Relaxed structures: I4/mcm W2B(101) on Fm-3m Cu(111)

2 cells of W2B(101) on 7 of Cu(111), with [1-1-1] along [1-21]; the film is strained by +0.2% and −4.8% in the plane and +1.9% along its normal. The learned potential PET-MAD placed the film on the substrate, for up to three pairs of terminations. DFT then relaxed up to 6 Å on each side of the interface, with the rest of the substrate held and the rest of the film rigid, and the same atoms of each slab alone.

The interface (14 B, 42 Cu and 28 W atoms), relaxed in r2SCAN+rVV10:
84
Lattice="0 4.3716 0 -8.8338 -2.1858 0 0 0 38.4" pbc="T T F"
Cu -7.571 -1.462 7.417
Cu -6.309 0.724 7.417
Cu -3.785 0.724 7.417
Cu -1.261 0.724 7.417
Cu -5.047 2.909 7.417
Cu -2.523 2.909 7.417
Cu 0.001 2.909 7.417
Cu -6.31 -0.734 9.444
Cu -3.786 -0.734 9.444
Cu -7.572 1.452 9.444
Cu -5.048 1.452 9.444
Cu -2.524 1.452 9.444
Cu 0 1.452 9.444
Cu -1.262 3.638 9.444
Cu -8.829 -2.184 11.477
Cu -7.567 0.002 11.477
Cu -5.043 0.002 11.477
Cu -2.519 0.002 11.477
Cu -6.305 2.188 11.477
Cu -3.781 2.188 11.477
Cu -1.257 2.188 11.477
Cu -6.32 0.747 13.521
Cu -3.769 0.752 13.499
Cu -2.464 2.916 13.522
Cu -5.042 2.956 13.478
Cu -7.566 -1.45 13.551
Cu -8.81 0.74 13.574
Cu -1.235 0.724 13.556
Cu -3.699 -0.762 15.452
Cu -5.056 1.553 15.463
Cu -8.817 -0.712 15.624
Cu -6.32 -0.711 15.562
Cu -2.524 1.399 15.58
Cu -7.529 1.475 15.666
Cu -1.234 3.65 15.709
Cu -4.873 0.107 17.264
Cu -1.358 2.061 17.616
Cu -3.776 2.241 17.576
Cu -8.733 -2.092 17.699
Cu -7.402 0.08 17.777
Cu -6.194 2.265 17.847
Cu -2.462 -0.146 18.367
W -4.889 -0.333 19.616
W -0.32 2.985 19.716
B -0.993 0.818 19.783
B -5.372 1.852 20.05
W -7.506 -1.423 20.117
W -3.052 1.899 20.062
W -2.403 -0.31 21.345
W -6.843 0.763 21.42
B -4.485 0.84 21.594
B -0.044 4.044 21.764
W -0.637 1.84 22.016
W -5.027 2.99 22.023
W -7.392 -1.483 23.246
W -2.992 1.788 23.22
B -3.526 -0.41 23.583
B -7.97 0.695 23.564
W -5.603 0.682 23.817
W -1.207 3.953 23.822
W -0.552 1.764 25.094
W -4.969 2.857 25.094
B -7.024 -0.447 25.38
B -2.607 2.832 25.38
W -3.177 0.637 25.68
W -7.594 1.73 25.68
W -5.535 0.593 26.918
W -1.118 3.872 26.918
B -1.679 1.683 27.248
B -6.096 2.776 27.248
W -8.154 -0.505 27.499
W -3.737 2.774 27.499
W -3.104 0.569 28.766
W -7.521 1.662 28.766
B -0.744 0.571 28.962
B -5.161 1.664 28.962
W -5.759 -0.539 29.427
W -1.342 2.74 29.427
W -8.146 -0.609 30.604
W -3.729 2.67 30.604
B -4.243 0.496 30.93
B -8.66 1.589 30.93
W -1.958 0.419 31.025
W -6.375 1.512 31.025

The strained slab of I4/mcm W2B(101) alone (14 B and 28 W atoms), relaxed in r2SCAN+rVV10:
42
Lattice="0 4.3716 0 -8.8338 -2.1858 0 0 0 25.6" pbc="T T F"
W -4.802 -0.242 7.18
W -0.384 3.036 7.179
B -1.017 0.911 7.269
B -5.434 2.006 7.267
W -7.526 -1.383 7.585
W -3.109 1.896 7.585
W -2.378 -0.285 8.769
W -6.794 0.807 8.769
B -4.427 0.802 9.195
B -0.011 4.081 9.193
W -0.618 1.899 9.444
W -5.035 2.99 9.444
W -7.383 -1.437 10.664
W -2.966 1.842 10.665
B -3.543 -0.345 10.966
B -7.959 0.747 10.968
W -5.617 0.717 11.248
W -1.199 3.995 11.248
W -0.538 1.804 12.522
W -4.955 2.897 12.522
B -7.01 -0.407 12.808
B -2.593 2.871 12.808
W -3.163 0.677 13.108
W -7.58 1.77 13.108
W -5.521 0.633 14.346
W -1.104 3.911 14.346
B -1.665 1.723 14.677
B -6.082 2.816 14.677
W -8.14 -0.465 14.927
W -3.723 2.813 14.927
W -3.09 0.609 16.194
W -7.507 1.702 16.194
B -0.73 0.611 16.39
B -5.147 1.704 16.39
W -5.745 -0.499 16.855
W -1.328 2.779 16.855
W -8.132 -0.569 18.032
W -3.715 2.709 18.032
B -4.229 0.536 18.359
B -8.646 1.629 18.359
W -1.944 0.459 18.453
W -6.361 1.552 18.453
